Relaxed surfaces of PW18Ta4As (P4mm)

Miller indices refer to the conventional cell with roughly a = 3.2 Å, c = 37.8 Å. A slab's termination, or an adsorbate's site, needn't be the most stable one. Unless it was free, the lattice is the bulk crystal's, which may come from another functional.

A (001) slab (1 As, 1 P, 4 Ta and 18 W atoms), relaxed in r2SCAN with the first 18 atoms held:
24
Lattice="3.1975 0 0 0 3.1975 0 0 0 50.7639" pbc="T T F"
W 0 0 11.688
Ta 1.599 1.599 13.334
W 0 0 14.977
W 1.599 1.599 16.52
W 0 0 18.126
W 1.599 1.599 19.665
Ta 0 0 21.313
W 1.599 1.599 22.956
W 0 0 24.501
W 1.599 1.599 26.105
W 0 0 27.649
Ta 1.599 1.599 29.292
W 0 0 30.939
W 1.599 1.599 32.48
W 0 0 34.085
W 1.599 1.599 35.631
Ta 0 0 37.273
W 1.599 1.599 38.911
P 1.599 1.599 7.477
W 0 0 8.529
W 1.599 1.599 10.172
W 0 0 40.457
W 1.599 1.599 42.025
As 0 0 43.354

A (110) slab (5 As, 5 P, 20 Ta and 90 W atoms), relaxed in r2SCAN:
120
Lattice="4.5219 0 0 0 37.6401 0 0 0 23.9438" pbc="T T F"
As 2.261 35.205 6.893
P 0 0.593 7.053
Ta 0 6.016 7.438
Ta 2.261 13.884 7.43
Ta 0 21.797 7.432
Ta 2.261 29.667 7.429
W 2.261 4.41 7.519
W 2.261 7.657 7.521
W 0 12.233 7.514
W 0 15.536 7.513
W 2.261 20.144 7.514
W 2.261 23.45 7.515
W 0 28.026 7.521
W 0 31.266 7.512
W 2.261 1.33 7.6
W 0 2.982 7.597
W 0 9.142 7.561
W 2.261 10.733 7.554
W 2.261 17.042 7.557
W 0 18.638 7.558
W 0 24.953 7.557
W 2.261 26.543 7.56
W 2.261 32.704 7.581
W 0 34.26 7.556
As 0 35.864 9.533
P 2.261 37.615 9.596
W 0 1.026 9.726
W 2.261 2.789 9.731
Ta 2.261 5.957 9.71
W 0 7.58 9.718
W 2.261 9.13 9.726
W 0 10.726 9.721
W 2.261 12.268 9.709
Ta 0 13.884 9.694
W 2.261 15.501 9.707
W 0 17.043 9.72
W 2.261 18.639 9.72
W 0 20.181 9.708
Ta 2.261 21.798 9.694
W 0 23.415 9.709
W 2.261 24.957 9.722
W 0 26.551 9.727
W 2.261 28.102 9.717
Ta 0 29.723 9.712
W 2.261 31.333 9.744
W 0 32.89 9.737
W 2.261 34.601 9.702
W 0 4.338 9.753
W 2.261 0.979 11.972
W 0 2.73 11.972
W 2.261 4.281 11.972
Ta 0 5.94 11.972
W 2.261 7.576 11.972
W 0 9.121 11.972
W 2.261 10.722 11.972
W 0 12.26 11.972
Ta 2.261 13.883 11.972
W 0 15.504 11.972
W 2.261 17.043 11.972
W 0 18.638 11.972
W 2.261 20.178 11.972
Ta 0 21.8 11.972
W 2.261 23.423 11.972
W 0 24.964 11.972
W 2.261 26.563 11.972
W 0 28.11 11.972
Ta 2.261 29.751 11.972
W 0 31.397 11.972
W 2.261 32.962 11.972
W 0 34.691 11.972
As 2.261 35.862 11.972
P 0 37.592 11.972
W 0 1.026 14.217
W 2.261 2.789 14.213
W 0 4.338 14.191
Ta 2.261 5.957 14.234
W 0 7.58 14.226
W 2.261 9.13 14.217
W 0 10.726 14.223
W 2.261 12.268 14.235
Ta 0 13.884 14.25
W 2.261 15.501 14.236
W 0 17.043 14.224
W 2.261 18.639 14.224
W 0 20.181 14.236
Ta 2.261 21.798 14.25
W 0 23.415 14.234
W 2.261 24.957 14.222
W 0 26.551 14.216
W 2.261 28.102 14.226
Ta 0 29.723 14.232
W 2.261 31.333 14.2
W 0 32.89 14.207
W 2.261 34.601 14.242
P 2.261 37.615 14.348
As 0 35.864 14.411
W 2.261 1.33 16.344
W 0 2.982 16.347
W 2.261 4.41 16.425
W 2.261 7.657 16.423
W 0 9.142 16.383
W 2.261 10.733 16.389
W 0 12.233 16.429
W 0 15.536 16.43
W 2.261 17.042 16.387
W 0 18.638 16.386
W 2.261 20.144 16.43
W 2.261 23.45 16.429
W 0 24.953 16.387
W 2.261 26.543 16.384
W 0 28.026 16.423
W 0 31.266 16.432
W 2.261 32.704 16.363
W 0 34.26 16.388
Ta 0 6.016 16.506
Ta 2.261 13.884 16.514
Ta 0 21.797 16.512
Ta 2.261 29.667 16.515
P 0 0.593 16.891
As 2.261 35.205 17.051

A (111) slab (5 As, 5 P, 20 Ta and 90 W atoms), relaxed in r2SCAN with the first 44 atoms held:
120
Lattice="4.5219 0 0 2.261 37.7079 0 0 0 26.0779" pbc="T T F"
Ta 2.261 21.517 11.017
W 4.522 23.161 11.115
W 2.261 24.699 11.208
W 4.522 26.301 11.304
W 2.261 27.844 11.397
Ta 4.522 29.483 11.495
W 2.261 31.119 11.593
W 4.522 32.612 11.683
W 2.261 34.331 11.786
As 4.522 35.514 11.857
W 2.261 0.571 12.023
P 2.261 37.287 11.964
W 4.522 2.327 12.129
W 2.261 3.809 12.218
Ta 4.522 5.453 12.317
W 2.261 7.092 12.415
W 4.522 8.632 12.508
W 2.261 10.236 12.604
W 4.522 11.772 12.696
Ta 2.261 13.417 12.795
W 4.522 15.057 12.894
W 2.261 16.599 12.986
W 4.522 18.2 13.082
W 2.261 19.741 13.175
Ta 4.522 21.382 13.273
W 2.261 23.026 13.372
W 4.522 24.564 13.465
W 2.261 26.166 13.561
W 4.522 27.708 13.653
Ta 2.261 29.348 13.752
W 4.522 30.983 13.85
W 2.261 32.477 13.94
W 4.522 34.196 14.043
As 2.261 35.378 14.114
P 4.522 37.151 14.221
W 4.522 0.435 14.28
W 2.261 2.192 14.386
W 4.522 3.674 14.475
Ta 2.261 5.317 14.573
W 4.522 6.956 14.672
W 2.261 8.497 14.764
W 4.522 10.1 14.861
W 2.261 11.636 14.953
Ta 4.522 13.281 15.052
P 4.518 0.42 7.09
W 2.258 1.181 7.663
W 4.521 2.795 7.754
W 2.262 4.233 7.764
Ta 4.522 5.843 7.786
W 2.26 7.477 7.975
W 4.521 8.956 8.11
W 2.26 10.546 8.204
W 4.522 12.048 8.258
Ta 2.261 13.71 8.278
W 4.521 15.366 8.461
W 2.26 16.87 8.591
W 4.522 18.475 8.69
W 2.26 19.986 8.744
Ta 4.521 21.657 8.765
W 2.261 23.316 8.937
W 4.522 24.823 9.055
W 2.261 26.422 9.15
As 2.263 35.203 9.063
W 4.522 27.919 9.205
Ta 2.261 29.568 9.221
W 4.522 31.168 9.377
W 2.261 32.624 9.517
W 4.523 34.217 9.649
P 4.521 37.43 9.604
W 4.521 0.799 9.771
W 2.261 2.484 9.888
W 4.522 4.032 9.989
Ta 2.261 5.637 10.056
W 4.521 7.254 10.164
W 2.261 8.8 10.27
W 4.522 10.396 10.363
W 2.261 11.942 10.447
Ta 4.522 13.567 10.531
W 2.261 15.191 10.641
W 4.521 16.739 10.744
W 2.261 18.341 10.841
W 4.521 19.892 10.926
W 2.261 14.906 15.143
W 4.522 16.456 15.228
W 2.261 18.059 15.325
W 4.522 19.605 15.427
Ta 2.261 21.229 15.538
W 4.522 22.853 15.621
W 2.261 24.396 15.706
W 4.522 25.991 15.799
W 2.261 27.533 15.907
Ta 4.522 29.149 16.011
W 2.261 30.732 16.086
W 4.522 32.292 16.187
W 2.262 33.886 16.294
W 2.26 0.482 16.39
As 4.522 35.255 16.533
W 4.522 2.212 16.552
W 2.262 3.645 16.683
Ta 4.522 5.249 16.846
W 2.261 6.893 16.865
W 4.522 8.389 16.918
P 2.259 37.519 16.937
W 2.261 9.982 17.017
W 4.522 11.485 17.132
Ta 2.262 13.141 17.307
W 4.522 14.807 17.325
W 2.261 16.319 17.379
W 4.523 17.924 17.476
W 2.261 19.429 17.607
Ta 4.522 21.086 17.789
W 2.261 22.747 17.81
W 4.522 24.251 17.864
W 2.262 25.835 17.963
W 4.523 27.312 18.097
Ta 2.261 28.941 18.295
W 4.521 30.546 18.31
W 2.262 31.988 18.338
W 4.525 33.52 18.448
As 2.264 34.45 19.144

A (112) slab (5 As, 5 P, 20 Ta and 90 W atoms), relaxed in r2SCAN with the first 52 atoms held:
120
Lattice="4.5219 0 0 0 37.9107 0 0 0 28.157" pbc="T T F"
W 0 16.375 11.729
As 2.261 35.324 11.728
W 2.261 17.967 11.92
P 0 37.087 11.94
W 2.261 0.163 12.058
W 0 19.5 12.104
W 0 1.91 12.268
Ta 2.261 21.132 12.3
W 2.261 3.385 12.445
W 0 22.768 12.497
Ta 0 5.019 12.642
W 2.261 24.298 12.68
W 2.261 6.649 12.837
W 0 25.891 12.872
W 0 8.182 13.021
W 2.261 27.425 13.056
W 2.261 9.777 13.213
Ta 0 29.056 13.252
W 0 11.305 13.397
W 2.261 30.683 13.447
Ta 2.261 12.941 13.593
W 0 32.168 13.626
W 0 14.572 13.789
W 2.261 33.878 13.831
W 2.261 16.105 13.973
As 0 35.054 13.973
W 0 17.698 14.165
P 2.261 36.817 14.184
W 2.261 19.231 14.349
W 0 37.804 14.303
W 2.261 1.641 14.513
Ta 0 20.863 14.545
W 0 3.115 14.69
W 2.261 22.498 14.741
Ta 2.261 4.749 14.886
W 0 24.028 14.925
W 0 6.38 15.082
W 2.261 25.621 15.117
W 2.261 7.912 15.266
W 0 27.156 15.301
W 0 9.507 15.458
Ta 2.261 28.786 15.497
W 2.261 11.035 15.641
W 0 30.413 15.692
Ta 0 12.671 15.838
W 2.261 31.899 15.871
W 2.261 14.302 16.034
W 0 33.608 16.076
W 0 15.836 16.218
As 2.261 34.784 16.217
W 2.261 17.428 16.41
P 0 36.548 16.429
P 0 0.375 7.071
W 2.261 1.072 7.718
W 0 2.665 7.915
W 2.261 4.093 8.023
Ta 0 5.696 8.144
W 2.261 7.303 8.43
W 0 8.775 8.653
W 2.261 10.35 8.839
W 0 11.848 8.981
Ta 2.261 13.501 9.099
W 0 15.141 9.376
W 2.261 16.635 9.591
P 2.261 37.395 9.602
W 0 18.234 9.785
W 0 0.564 9.855
W 2.261 19.741 9.935
W 2.261 2.197 10.022
Ta 0 21.408 10.063
W 0 3.753 10.234
W 2.261 23.058 10.333
Ta 2.261 5.337 10.399
W 0 24.554 10.544
W 0 6.953 10.601
W 2.261 26.156 10.729
W 2.261 8.483 10.8
W 0 27.648 10.874
W 0 10.074 10.986
Ta 2.261 29.318 11.004
W 2.261 11.609 11.161
W 0 30.911 11.246
Ta 0 13.225 11.341
W 2.261 14.839 11.545
W 2.261 32.394 11.467
W 0 33.952 11.755
W 2.261 37.673 16.361
W 0 18.963 16.593
W 0 1.399 16.663
Ta 2.261 20.577 16.798
W 2.261 2.882 16.886
W 0 22.192 16.976
Ta 0 4.481 17.13
W 2.261 23.727 17.152
W 2.261 6.155 17.263
W 0 25.316 17.338
W 0 7.648 17.408
W 2.261 26.845 17.537
W 2.261 9.249 17.595
Ta 0 28.458 17.736
W 0 10.744 17.804
W 2.261 30.03 17.909
Ta 2.261 12.395 18.076
W 0 31.606 18.119
W 0 14.061 18.203
W 2.261 33.18 18.299
W 2.261 15.568 18.354
W 0 17.167 18.546
As 0 34.492 18.616
W 2.261 18.661 18.761
Ta 0 20.302 19.039
W 2.261 21.955 19.158
W 0 23.453 19.299
W 2.261 25.026 19.489
W 0 26.492 19.711
Ta 2.261 28.094 20.006
W 0 29.691 20.117
W 2.261 31.117 20.238
W 0 32.62 20.472
As 2.261 33.481 21.25

A (112) slab (5 As, 5 P, 20 Ta and 90 W atoms), relaxed in r2SCAN with the first 44 atoms held:
120
Lattice="4.5219 0 0 0 37.9107 0 0 0 25.9328" pbc="T T F"
W 2.261 9.777 10.988
Ta 0 29.056 11.027
W 0 11.305 11.172
W 2.261 30.683 11.222
Ta 2.261 12.941 11.368
W 0 32.168 11.401
W 0 14.572 11.564
W 2.261 33.878 11.606
W 2.261 16.105 11.748
As 0 35.054 11.748
W 0 17.698 11.94
P 2.261 36.817 11.959
W 2.261 19.231 12.124
W 0 37.804 12.078
W 2.261 1.641 12.288
Ta 0 20.863 12.32
W 0 3.115 12.465
W 2.261 22.498 12.516
Ta 2.261 4.749 12.661
W 0 24.028 12.7
W 0 6.38 12.857
W 2.261 25.621 12.892
W 2.261 7.912 13.041
W 0 27.156 13.076
W 0 9.507 13.233
Ta 2.261 28.786 13.272
W 2.261 11.035 13.416
W 0 30.413 13.467
Ta 0 12.671 13.613
W 2.261 31.899 13.646
W 2.261 14.302 13.809
W 0 33.608 13.851
W 0 15.836 13.993
As 2.261 34.784 13.992
W 2.261 17.428 14.184
P 0 36.548 14.204
W 2.261 37.534 14.323
W 0 18.961 14.369
W 0 1.371 14.533
Ta 2.261 20.593 14.565
W 2.261 2.845 14.71
W 0 22.228 14.761
Ta 0 4.479 14.906
W 2.261 23.758 14.945
P 2.261 0.022 7.142
W 0 18.382 7.701
W 0 0.749 7.761
W 2.261 19.823 7.773
W 2.261 2.354 7.947
Ta 0 21.467 7.865
W 0 3.791 8.044
W 2.261 23.091 8.107
Ta 2.261 5.389 8.159
W 0 24.576 8.333
W 0 7.005 8.44
W 2.261 26.147 8.512
W 2.261 8.468 8.654
W 0 27.633 8.655
W 0 10.053 8.85
Ta 2.261 29.281 8.761
As 2.261 34.919 8.949
W 2.261 11.549 9.002
W 0 30.867 9.009
Ta 0 13.22 9.151
W 2.261 32.31 9.239
W 2.261 14.86 9.387
W 0 33.892 9.468
W 0 16.376 9.566
P 0 37.091 9.611
W 2.261 17.945 9.655
W 2.261 0.244 9.84
W 0 19.524 9.9
W 0 1.923 10.059
Ta 2.261 21.139 10.072
W 2.261 3.461 10.253
W 0 22.759 10.28
Ta 0 5.058 10.415
W 2.261 24.296 10.473
W 2.261 6.664 10.616
W 0 25.887 10.667
W 0 8.199 10.81
W 2.261 27.433 10.837
W 2.261 6.103 15.094
W 0 25.331 15.123
W 0 7.648 15.266
W 2.261 26.86 15.318
W 2.261 9.24 15.46
Ta 0 28.465 15.516
W 0 10.775 15.654
W 2.261 30.039 15.684
Ta 2.261 12.397 15.861
W 0 31.589 15.88
W 0 14.01 16.032
W 2.261 33.173 16.078
W 2.261 15.59 16.278
W 0 17.158 16.367
As 0 34.529 16.399
W 0 37.452 16.431
W 2.261 18.674 16.545
W 2.261 1.26 16.695
Ta 0 20.313 16.781
W 0 2.682 16.915
W 2.261 21.984 16.932
P 2.261 36.749 16.938
W 0 23.481 17.083
Ta 2.261 4.272 17.169
W 0 5.917 17.278
W 2.261 25.06 17.283
W 2.261 7.401 17.418
W 0 26.521 17.495
W 0 8.967 17.604
W 2.261 10.449 17.827
Ta 2.261 28.132 17.786
W 0 29.726 17.893
W 2.261 31.167 18.008
Ta 0 12.071 18.071
W 2.261 13.711 18.161
W 0 15.153 18.231
W 0 32.689 18.208
As 2.261 33.578 18.959

A (113) slab (5 As, 5 P, 20 Ta and 90 W atoms), relaxed in r2SCAN with the first 72 atoms held:
120
Lattice="4.5219 0 0 2.261 38.2463 0 0 0 30.1608" pbc="T T F"
W 2.261 11.205 11.841
W 4.522 24.218 11.889
P 2.261 37.029 11.9
Ta 4.522 12.827 12.134
W 4.522 38.007 12.076
W 2.261 25.797 12.174
W 4.522 1.493 12.389
W 2.261 14.444 12.425
W 4.522 27.318 12.448
W 2.261 2.954 12.652
W 4.522 15.964 12.699
Ta 2.261 28.934 12.739
Ta 4.522 4.574 12.944
W 2.261 17.542 12.983
W 4.522 30.547 13.03
W 2.261 6.19 13.235
W 4.522 19.062 13.257
W 2.261 32.02 13.295
W 4.522 7.709 13.509
Ta 2.261 20.68 13.549
W 4.522 33.714 13.6
W 2.261 9.29 13.794
W 4.522 22.301 13.841
As 2.261 34.88 13.81
W 4.522 10.804 14.067
W 2.261 23.817 14.114
P 4.522 36.628 14.125
W 2.261 37.606 14.302
Ta 2.261 12.426 14.359
W 4.522 25.396 14.399
W 2.261 1.092 14.614
W 4.522 14.043 14.65
W 2.261 26.917 14.673
W 4.522 2.553 14.877
W 2.261 15.563 14.924
Ta 4.522 28.533 14.964
Ta 2.261 4.173 15.169
W 4.522 17.141 15.209
W 2.261 30.146 15.255
W 4.522 5.789 15.46
W 2.261 18.661 15.482
W 4.522 31.619 15.52
W 2.261 7.308 15.734
Ta 4.522 20.279 15.774
W 2.261 33.313 15.825
W 4.522 8.889 16.019
As 4.522 34.479 16.035
W 2.261 21.9 16.066
W 2.261 10.403 16.292
W 4.522 23.416 16.339
P 2.261 36.227 16.35
W 4.522 37.205 16.527
Ta 4.522 12.025 16.584
W 2.261 24.995 16.624
W 4.522 0.691 16.839
W 2.261 13.642 16.875
W 4.522 26.516 16.898
W 2.261 2.152 17.102
W 4.522 15.162 17.149
Ta 2.261 28.132 17.189
Ta 4.522 3.772 17.394
W 2.261 16.741 17.434
W 4.522 29.745 17.48
W 2.261 5.388 17.685
W 4.522 18.26 17.707
W 2.261 31.218 17.745
W 4.522 6.907 17.959
Ta 2.261 19.878 17.999
W 4.522 32.912 18.05
W 2.261 8.488 18.244
W 4.522 21.499 18.291
As 2.261 34.078 18.261
P 4.523 0.267 7.108
W 2.261 0.894 7.803
W 4.522 2.508 8.071
W 2.261 3.918 8.29
Ta 4.522 5.509 8.494
W 2.261 7.092 8.87
W 4.522 8.55 9.179
W 2.261 10.107 9.452
P 4.521 37.507 9.598
W 4.522 11.598 9.692
W 4.521 0.339 9.86
Ta 2.261 13.24 9.913
W 2.261 1.919 10.156
W 4.522 14.863 10.283
W 4.522 3.45 10.467
W 2.261 16.348 10.581
Ta 2.261 5.022 10.727
W 4.522 17.936 10.868
W 4.522 6.622 11.02
W 2.261 19.434 11.107
W 2.261 8.131 11.306
Ta 4.522 21.095 11.324
W 4.522 9.704 11.584
W 2.261 22.726 11.686
W 4.522 9.978 18.446
W 2.261 22.997 18.549
Ta 2.261 11.61 18.81
W 4.522 24.568 18.825
W 4.522 13.27 19.025
W 2.261 26.075 19.11
W 2.261 14.768 19.266
Ta 4.522 27.672 19.4
W 4.522 16.356 19.552
W 2.261 29.225 19.668
W 2.261 17.841 19.849
W 4.522 30.78 19.983
Ta 4.522 19.462 20.219
W 2.262 32.279 20.294
W 2.261 21.102 20.442
As 4.523 33.596 20.635
W 4.522 22.592 20.681
W 2.261 24.147 20.955
W 4.522 25.602 21.261
Ta 2.261 27.178 21.646
W 4.522 28.768 21.843
W 2.261 30.179 22.076
W 4.522 31.68 22.395
As 2.26 32.46 23.249

A (104) slab (4 As, 4 P, 16 Ta and 72 W atoms), relaxed in r2SCAN with the first 32 atoms held:
96
Lattice="3.1975 0 0 0 39.7537 0 0 0 26.1312" pbc="T T F"
W 0 38.623 11.425
Ta 1.599 4.015 11.485
W 0 9.066 11.513
W 0 19.111 11.549
W 1.599 14.154 11.553
W 1.599 24.2 11.59
Ta 0 29.252 11.618
W 1.599 34.365 11.666
W 0 1.942 12.469
W 1.599 7.031 12.51
Ta 0 12.084 12.538
W 1.599 17.134 12.566
W 0 22.227 12.608
W 1.599 27.183 12.603
W 0 32.22 12.626
P 1.599 37.168 12.619
W 1.599 0.022 13.505
W 0 5.055 13.527
W 1.599 10.009 13.522
W 0 15.102 13.564
Ta 1.599 20.153 13.591
W 0 25.205 13.62
As 0 34.972 13.561
W 1.599 30.289 13.659
Ta 1.599 2.986 14.512
W 0 8.037 14.54
W 0 37.595 14.452
W 1.599 13.125 14.58
W 0 18.082 14.576
W 1.599 23.171 14.617
Ta 0 28.223 14.645
W 1.599 33.336 14.694
As 0 37.071 7.355
W 1.599 1.94 7.687
W 0 7.142 7.667
W 1.599 11.944 7.664
W 0 17.098 7.744
Ta 1.599 22.145 7.667
W 0 27.142 7.804
W 1.599 32.392 7.781
Ta 1.599 5.1 8.392
W 0 10.119 8.509
W 1.599 15.249 8.53
W 0 20.178 8.536
W 0 39.728 8.53
W 1.599 25.264 8.608
Ta 0 30.359 8.552
W 1.599 35.532 8.696
W 0 2.995 9.41
P 1.599 38.089 9.425
W 1.599 8.052 9.5
Ta 0 13.127 9.47
W 1.599 18.177 9.537
W 0 23.241 9.545
W 1.599 28.239 9.556
W 0 33.289 9.551
W 1.599 0.997 10.521
W 0 6.069 10.5
W 1.599 11.04 10.512
As 0 36.049 10.528
W 0 16.121 10.572
Ta 1.599 21.18 10.573
W 0 26.218 10.625
W 1.599 31.315 10.63
W 0 0.95 15.489
W 1.599 6.022 15.504
Ta 0 11.057 15.556
W 1.599 16.114 15.558
W 0 21.191 15.617
W 1.599 26.152 15.626
W 0 31.222 15.626
P 1.599 36.061 15.651
W 1.599 38.77 16.534
W 0 4.012 16.577
W 1.599 8.999 16.584
W 0 14.06 16.592
W 0 24.164 16.625
Ta 1.599 19.105 16.658
W 1.599 29.184 16.71
As 0 33.954 16.86
W 0 36.598 17.395
W 0 6.983 17.523
Ta 1.599 1.915 17.587
W 1.599 12.06 17.594
W 0 16.986 17.6
W 1.599 22.107 17.624
W 1.599 32.073 17.638
Ta 0 27.094 17.724
W 1.599 5.108 18.333
W 0 39.629 18.329
W 1.599 15.137 18.386
Ta 0 10.094 18.464
W 0 20.279 18.467
W 1.599 25.054 18.463
W 0 30.225 18.474
P 1.599 35.441 18.841

A (102) slab (4 As, 4 P, 16 Ta and 72 W atoms), relaxed in r2SCAN with the first 36 atoms held:
96
Lattice="3.1975 0 0 0 38.1794 0 0 0 27.6779" pbc="T T F"
W 1.599 17.038 11.609
P 1.599 36.29 11.637
W 0 8.904 11.849
Ta 0 28.316 11.904
W 1.599 0.826 12.098
Ta 1.599 20.18 12.143
Ta 0 12.046 12.383
W 0 31.406 12.429
Ta 1.599 3.912 12.623
W 1.599 23.323 12.677
W 0 15.189 12.917
As 0 34.272 12.916
W 1.599 7.053 13.156
W 1.599 26.429 13.205
W 0 18.292 13.444
W 0 37.002 13.38
W 1.599 10.154 13.683
W 1.599 29.663 13.755
W 0 2.022 13.923
W 0 21.536 13.995
W 1.599 13.398 14.235
W 1.599 32.836 14.294
W 0 5.264 14.474
W 0 24.637 14.522
W 1.599 16.502 14.762
P 1.599 35.755 14.79
W 0 8.369 15.002
Ta 0 27.78 15.056
W 1.599 0.29 15.251
Ta 1.599 19.645 15.296
Ta 0 11.511 15.535
W 0 30.871 15.581
Ta 1.599 3.377 15.775
W 1.599 22.788 15.83
W 0 14.653 16.069
As 0 33.736 16.068
W 1.599 30.912 7.61
W 0 22.731 7.895
W 1.599 33.443 7.991
W 1.599 14.605 8.117
W 0 6.539 8.329
P 1.599 37.377 8.32
W 0 25.619 8.417
W 1.599 17.429 8.625
Ta 0 28.872 8.721
W 0 9.292 8.849
Ta 1.599 20.794 8.93
W 1.599 1.457 9.117
Ta 0 12.646 9.168
Ta 1.599 4.538 9.386
W 0 31.937 9.408
As 0 34.851 9.471
W 1.599 23.871 9.601
W 0 15.722 9.833
W 1.599 26.981 9.997
W 1.599 7.597 10.078
W 0 18.85 10.203
W 0 37.585 10.22
W 1.599 10.72 10.446
W 1.599 30.156 10.619
W 0 2.632 10.747
W 0 22.055 10.862
W 1.599 13.913 11.098
W 1.599 33.435 11.133
W 0 5.792 11.328
W 0 25.182 11.434
W 1.599 6.505 16.249
W 1.599 25.911 16.349
W 0 36.418 16.479
W 0 17.778 16.582
W 1.599 9.634 16.817
W 1.599 29.09 16.967
W 0 1.5 17.06
W 0 20.972 17.234
W 1.599 12.839 17.475
W 1.599 32.313 17.5
W 0 24.106 17.613
W 0 4.695 17.692
W 1.599 15.968 17.846
W 0 7.814 18.077
P 1.599 35.007 18.092
Ta 0 27.185 18.289
W 1.599 37.845 18.308
Ta 1.599 19.042 18.514
W 0 30.346 18.567
Ta 0 10.892 18.749
W 1.599 22.393 18.814
Ta 1.599 2.756 18.956
W 0 14.26 19.054
W 1.599 6.071 19.258
W 1.599 25.201 19.342
As 0 32.775 19.527
W 0 36.095 19.497
W 0 17.085 19.564
W 1.599 8.954 19.784
W 0 0.685 20.016

A (103) slab (4 As, 4 P, 16 Ta and 72 W atoms), relaxed in r2SCAN with the first 36 atoms held:
96
Lattice="3.1975 0 0 0 38.8431 0 0 0 27.0066" pbc="T T F"
Ta 1.599 4.504 11.322
W 1.599 17.668 11.377
W 1.599 30.867 11.441
Ta 0 12.63 11.743
W 0 38.213 11.663
W 0 25.796 11.798
W 1.599 7.59 12.108
Ta 1.599 20.757 12.164
W 1.599 33.986 12.236
W 0 2.514 12.464
W 0 15.719 12.53
Ta 0 28.885 12.586
W 1.599 10.638 12.885
W 1.599 23.846 12.951
P 1.599 36.855 12.967
W 0 5.7 13.276
W 0 18.769 13.307
W 0 31.923 13.36
W 1.599 0.68 13.647
W 1.599 13.828 13.698
W 1.599 26.899 13.729
W 0 8.752 14.054
W 0 21.958 14.12
As 0 34.739 14.077
Ta 1.599 3.714 14.42
W 1.599 16.878 14.475
W 1.599 30.078 14.539
Ta 0 11.84 14.841
W 0 37.423 14.761
W 0 25.006 14.897
W 1.599 6.801 15.207
Ta 1.599 19.967 15.262
W 1.599 33.196 15.334
W 0 1.724 15.563
W 0 14.929 15.628
Ta 0 28.095 15.684
W 1.599 2.087 7.689
W 1.599 15.528 7.699
W 1.599 28.296 7.72
As 0 36.322 7.718
W 0 10.242 8.092
W 0 23.551 8.127
Ta 1.599 5.291 8.342
W 1.599 18.297 8.43
W 1.599 31.905 8.502
W 0 0.248 8.638
Ta 0 13.481 8.593
W 0 26.597 8.72
W 1.599 8.447 9.036
Ta 1.599 21.591 9.011
W 1.599 34.834 9.127
W 0 3.323 9.349
Ta 0 29.713 9.412
W 0 16.493 9.496
P 1.599 37.575 9.748
W 1.599 11.48 9.759
W 1.599 24.622 9.878
W 0 6.492 10.131
W 0 19.57 10.138
W 0 32.743 10.241
W 1.599 1.417 10.591
W 1.599 14.599 10.612
W 1.599 27.687 10.627
As 0 35.543 10.923
W 0 9.532 10.987
W 0 22.731 11.033
W 1.599 9.867 15.972
W 1.599 23.06 16.017
P 1.599 36.022 16.104
W 0 4.916 16.379
W 0 17.997 16.393
W 0 31.165 16.429
W 1.599 38.726 16.763
W 1.599 13.027 16.867
W 1.599 26.094 16.865
W 0 7.982 17.126
W 0 21.112 17.247
As 0 33.943 17.338
W 1.599 16.103 17.508
Ta 1.599 2.903 17.592
W 1.599 29.238 17.656
W 0 36.618 17.828
Ta 0 11.011 17.995
W 0 24.141 17.97
W 1.599 6.016 18.289
Ta 1.599 19.115 18.412
W 1.599 32.22 18.425
W 0 0.747 18.492
W 0 14.302 18.578
Ta 0 27.272 18.66
W 1.599 9.052 18.878
W 1.599 22.349 18.915
P 1.599 35.354 19.222
W 0 4.322 19.293
W 0 17.064 19.307
W 0 30.451 19.359

A (105) slab (4 As, 4 P, 16 Ta and 72 W atoms), relaxed in r2SCAN with the first 35 atoms held:
96
Lattice="3.1975 0 0 0 40.8946 0 0 0 26.5599" pbc="T T F"
W 1.599 21.15 11.237
Ta 0 8.996 11.286
W 1.599 37.791 11.357
Ta 0 26.186 11.639
W 1.599 14.031 11.688
W 0 1.914 11.752
W 1.599 6.855 12.113
W 0 19.106 12.106
W 1.599 31.281 12.066
W 0 35.546 12.141
W 0 11.93 12.532
W 1.599 24.049 12.469
Ta 1.599 40.672 12.581
Ta 1.599 16.965 12.934
W 0 29.071 12.865
W 0 4.813 12.983
P 1.599 34.006 13.224
W 0 22.002 13.336
W 1.599 9.884 13.4
W 0 38.532 13.409
W 1.599 2.71 13.827
W 0 14.828 13.763
W 1.599 27.069 13.751
As 0 31.746 14.001
Ta 0 7.746 14.229
W 1.599 19.9 14.18
W 1.599 36.541 14.3
W 1.599 12.781 14.631
Ta 0 24.936 14.582
W 0 0.664 14.695
W 0 17.856 15.049
W 1.599 30.031 15.009
W 1.599 5.605 15.056
W 0 34.296 15.084
W 1.599 22.799 15.412
W 1.599 12.354 7.75
W 0 24.382 7.707
W 0 40.86 7.701
W 1.599 29.613 8.043
As 0 34.311 7.975
W 0 17.165 8.052
W 1.599 5.139 8.169
Ta 0 10.258 8.343
W 1.599 22.432 8.396
W 1.599 39.004 8.479
Ta 0 27.542 8.658
W 0 3.248 8.819
W 1.599 15.302 8.758
W 1.599 8.137 9.184
W 0 20.417 9.18
W 1.599 32.678 9.194
W 0 36.857 9.304
W 1.599 25.328 9.511
Ta 1.599 1.038 9.58
W 0 13.152 9.608
Ta 1.599 18.226 9.95
W 0 30.384 9.872
W 0 6.078 10.038
P 1.599 35.213 10.099
W 0 23.244 10.442
W 1.599 11.108 10.473
W 0 39.797 10.49
W 0 16.069 10.828
W 1.599 28.32 10.8
W 1.599 3.947 10.916
As 0 33.058 11.059
W 0 10.702 15.45
Ta 1.599 39.418 15.522
W 0 27.856 15.791
W 0 3.573 15.879
Ta 1.599 15.72 15.856
P 1.599 32.688 16.185
W 1.599 8.609 16.35
W 0 20.729 16.264
W 0 37.316 16.377
W 0 13.589 16.735
W 1.599 25.715 16.709
W 1.599 1.433 16.768
W 1.599 18.612 17.107
Ta 0 6.454 17.227
As 0 30.515 17.246
W 1.599 35.319 17.161
W 1.599 11.49 17.532
Ta 0 23.568 17.567
W 0 40.234 17.638
W 1.599 28.498 17.837
W 1.599 4.277 17.946
W 0 16.579 17.928
W 0 33.237 17.937
W 0 9.555 18.189
W 1.599 21.464 18.153
Ta 1.599 38.176 18.362
W 0 2.361 18.613
W 0 26.635 18.559
Ta 1.599 14.549 18.668
P 1.599 34.416 19.433
